Relaxed structures: Fm-3m CsF(100) on I-4 Cu2ZnGeTe4(001)

4 cells of CsF(100) on 2 of Cu2ZnGeTe4(001), with [01-1] along [110]; the film is strained by +0.7% and +0.7% in the plane and −0.1% along its normal. The learned potential PET-MAD placed the film on the substrate, for up to three pairs of terminations. DFT then relaxed up to 6 Å on each side of the interface, with the rest of the substrate held and the rest of the film rigid, and the same atoms of each slab alone.

The interface (28 Cs, 16 Cu, 28 F, 8 Ge, 32 Te and 8 Zn atoms), relaxed in r2SCAN+rVV10:
120
Lattice="5.9938 5.9938 0 -5.9938 5.9938 0 0 0 56" pbc="T T F"
Ge 1.368 9.97 6.734
Te 1.425 7.291 6.845
Te -1.348 10.322 7.044
Te 1.09 2.091 7.059
Te -1.075 3.926 7.07
Cu 3.636 6.529 7.855
Zn 0.06 0.183 8.547
Cu 2.914 8.94 8.478
Cu 2.967 3.017 8.554
Zn -0.08 5.886 8.565
Te -1.522 7.536 10.014
Te 1.458 10.464 10.022
Te -1.576 1.617 10.143
Te 1.525 4.445 10.108
Cu 0 2.997 11.585
Ge -2.997 5.994 11.585
Ge 2.997 5.994 11.585
Cu 0 8.991 11.585
Te 1.432 1.493 13.092
Te -1.432 4.501 13.092
Te 1.432 7.486 13.092
Te -1.432 10.495 13.092
Cu 0 0 14.568
Zn -2.997 2.997 14.568
Zn 2.997 2.997 14.568
Cu 0 5.994 14.568
Te -4.501 4.562 16.042
Te 1.493 4.562 16.042
Te -1.493 7.426 16.042
Te 4.501 7.426 16.042
Ge 0 2.997 17.55
Cu -2.997 5.994 17.55
Cu 2.997 5.994 17.55
Ge 0 8.991 17.55
Te -1.565 4.489 19.057
Te 4.429 4.489 19.057
Te -4.429 7.498 19.057
Te 1.565 7.498 19.057
Zn 0 0 20.532
Cu -2.997 2.997 20.532
Cu 2.997 2.997 20.532
Zn 0 5.994 20.532
Te -1.504 1.565 22.008
Te 1.504 4.429 22.008
Te -1.504 7.559 22.008
Te 1.504 10.423 22.008
Cu 0 2.997 23.515
Ge -2.997 5.994 23.515
Ge 2.997 5.994 23.515
Cu 0 8.991 23.515
Te 1.436 1.514 25.004
Te -1.425 4.489 25.009
Te 1.431 7.495 25.046
Te -1.399 10.505 24.958
Cu -0.081 6.009 26.533
Zn -2.93 9.025 26.484
Cu -0.001 11.979 26.46
Zn -3.005 3.092 26.602
Te 1.51 4.547 27.942
Te 4.427 7.36 27.975
Te -1.452 7.544 27.983
Te 1.331 10.493 27.995
Ge 0.727 2.233 28.943
Cu -3.51 6.515 29.155
F 0.143 2.847 30.701
F -3.123 6.095 31.133
Cs 0.048 6.049 31.178
Cs 2.924 8.935 31.167
Cs -2.785 9.135 31.379
Cs -0.154 11.764 31.399
F 2.937 6.036 31.645
F 0.071 8.901 31.657
Cs -2.995 5.985 34.228
F -2.92 3.032 34.278
Cs 0.015 2.974 34.29
F -0.044 5.909 34.277
F -5.978 6 34.334
F -3.012 8.967 34.328
Cs 2.968 6.011 34.413
Cs 0.049 8.937 34.43
F -0.001 2.981 37.301
F -2.998 5.978 37.301
Cs -0.001 5.978 37.301
F 2.996 5.978 37.301
Cs -2.998 8.975 37.301
F -0.001 8.975 37.301
Cs 2.996 8.975 37.301
Cs -0.001 11.972 37.301
Cs -0.001 2.981 40.275
Cs -2.998 5.978 40.275
F -0.001 5.978 40.275
Cs 2.996 5.978 40.275
F -2.998 8.975 40.275
Cs -0.001 8.975 40.275
F 2.996 8.975 40.275
F -0.001 11.972 40.275
F -0.001 2.981 43.248
F -2.998 5.978 43.248
Cs -0.001 5.978 43.248
F 2.996 5.978 43.248
Cs -2.998 8.975 43.248
F -0.001 8.975 43.248
Cs 2.996 8.975 43.248
Cs -0.001 11.972 43.248
Cs 0.008 2.989 46.228
Cs -2.989 5.986 46.228
Cs 3.005 5.986 46.228
Cs 0.008 8.983 46.228
F -0.007 5.981 46.287
F -3.004 8.978 46.287
F 2.99 8.978 46.287
F -0.007 11.975 46.287
F -0.005 2.979 49.122
F -3.002 5.976 49.122
F 2.991 5.976 49.122
F -0.005 8.973 49.122
Cs -0.002 5.978 49.226
Cs -2.999 8.975 49.226
Cs 2.995 8.975 49.226
Cs -0.002 11.972 49.226

The strained slab of Fm-3m CsF(100) alone (28 Cs and 28 F atoms), relaxed in r2SCAN+rVV10:
56
Lattice="5.9938 5.9938 0 -5.9938 5.9938 0 0 0 32" pbc="T T F"
Cs 0.005 5.988 7.033
Cs -3 8.98 7.035
Cs 2.995 8.978 7.036
Cs 0.001 11.978 7.034
F -0.009 2.988 7.137
F -2.997 5.981 7.139
F 2.995 5.982 7.138
F -0.007 8.983 7.141
Cs -0.01 2.989 10.047
F 2.981 2.986 9.979
Cs -2.994 5.98 10.048
F 0 5.99 9.981
Cs 3.003 5.977 10.05
F 2.979 8.977 9.983
F 0.001 11.985 9.982
Cs -0.007 8.979 10.051
F -0.006 2.982 13.042
F -3.003 5.979 13.042
Cs -0.006 5.979 13.042
F 2.991 5.979 13.042
Cs -3.003 8.976 13.042
F -0.006 8.976 13.042
Cs 2.991 8.976 13.042
Cs -0.006 11.973 13.042
Cs -0.006 2.982 16.015
Cs -3.003 5.979 16.015
F -0.006 5.979 16.015
Cs 2.991 5.979 16.015
F -3.003 8.976 16.015
Cs -0.006 8.976 16.015
F 2.991 8.976 16.015
F -0.006 11.973 16.015
F -0.006 2.982 18.989
F -3.003 5.979 18.989
Cs -0.006 5.979 18.989
F 2.991 5.979 18.989
Cs -3.003 8.976 18.989
F -0.006 8.976 18.989
Cs 2.991 8.976 18.989
Cs -0.006 11.973 18.989
Cs 0.003 2.99 21.969
F 2.985 2.986 22.027
Cs -2.994 5.987 21.969
F -0.012 5.983 22.027
Cs 3 5.987 21.969
F 5.982 5.983 22.027
Cs 0.003 8.984 21.969
F 2.985 8.979 22.027
F -0.01 2.981 24.862
F -3.007 5.978 24.862
F 2.987 5.978 24.862
F -0.01 8.974 24.862
Cs -0.007 5.979 24.967
Cs -3.003 8.976 24.967
Cs 2.99 8.976 24.967
Cs -0.007 11.973 24.967
